Relaxed structures from a DFT study of one N2 molecule on free-standing pristine monolayer 1H-MoS2

They can include metastable forms, forms that only their symmetry keeps from distorting, and reference structures, such as a clean host or a free molecule. Many lattices were held, and may come from another functional. Learned potentials proposed many of the starting structures, and made any amorphous part.

A sheet (27 Mo, 2 N and 54 S atoms), relaxed in r2SCAN+rVV10:
83
Lattice="14.2902 8.2505 0 -14.2902 8.2505 0 0 0 17" pbc="T T F"
S 1.569 0.916 5.256
S -3.194 3.668 5.257
S -0.018 3.667 5.257
S 3.157 3.667 5.257
S 6.332 3.668 5.257
S -7.957 6.417 5.257
S -4.782 6.418 5.257
S -1.606 6.418 5.258
S 1.569 6.417 5.258
S 4.744 6.418 5.258
S 7.92 6.418 5.257
S 11.096 6.417 5.256
S -9.545 9.167 5.256
S -6.369 9.168 5.257
S -3.194 9.168 5.257
S -0.018 9.167 5.258
S 3.157 9.168 5.257
S 6.332 9.168 5.257
S 9.508 9.168 5.256
S 12.684 9.168 5.256
S -4.782 11.918 5.257
S -1.606 11.918 5.257
S 1.569 11.918 5.257
S 4.745 11.918 5.257
S 7.921 11.918 5.257
S -0.018 14.668 5.256
S 3.157 14.668 5.257
Mo -0.018 1.833 6.816
Mo 3.158 1.833 6.815
Mo -4.782 4.584 6.817
Mo -1.606 4.584 6.817
Mo 1.569 4.583 6.817
Mo 4.745 4.584 6.817
Mo 7.92 4.584 6.817
Mo -9.546 7.334 6.816
Mo -6.37 7.335 6.816
Mo -3.194 7.334 6.817
Mo -0.018 7.334 6.817
Mo 3.157 7.334 6.817
Mo 6.333 7.335 6.817
Mo 9.508 7.335 6.816
Mo 12.684 7.334 6.815
Mo -7.958 10.084 6.816
Mo -4.782 10.085 6.817
Mo -1.606 10.084 6.817
Mo 1.569 10.085 6.817
Mo 4.745 10.085 6.817
Mo 7.92 10.085 6.816
Mo 11.096 10.085 6.815
Mo -3.194 12.835 6.816
Mo -0.018 12.835 6.816
Mo 3.157 12.835 6.817
Mo 6.333 12.835 6.816
Mo 1.57 15.584 6.816
S 1.571 0.917 8.374
S -3.194 3.667 8.376
S -0.018 3.666 8.377
S 3.157 3.666 8.376
S 6.333 3.667 8.376
S -7.957 6.418 8.376
S -4.782 6.418 8.376
S -1.606 6.417 8.376
S 1.57 6.417 8.377
S 4.745 6.418 8.376
S 7.921 6.418 8.376
S 11.096 6.418 8.376
S -9.546 9.168 8.375
S -6.37 9.168 8.376
S -3.194 9.168 8.376
S -0.019 9.168 8.376
S 3.157 9.168 8.376
S 6.333 9.168 8.376
S 9.508 9.168 8.375
S 12.682 9.167 8.374
S -4.782 11.918 8.376
S -1.607 11.918 8.376
S 1.569 11.918 8.376
S 4.745 11.918 8.376
S 7.921 11.918 8.376
S -0.019 14.668 8.376
S 3.157 14.669 8.377
N -0.279 0.765 11.744
N -13.823 8.213 11.665
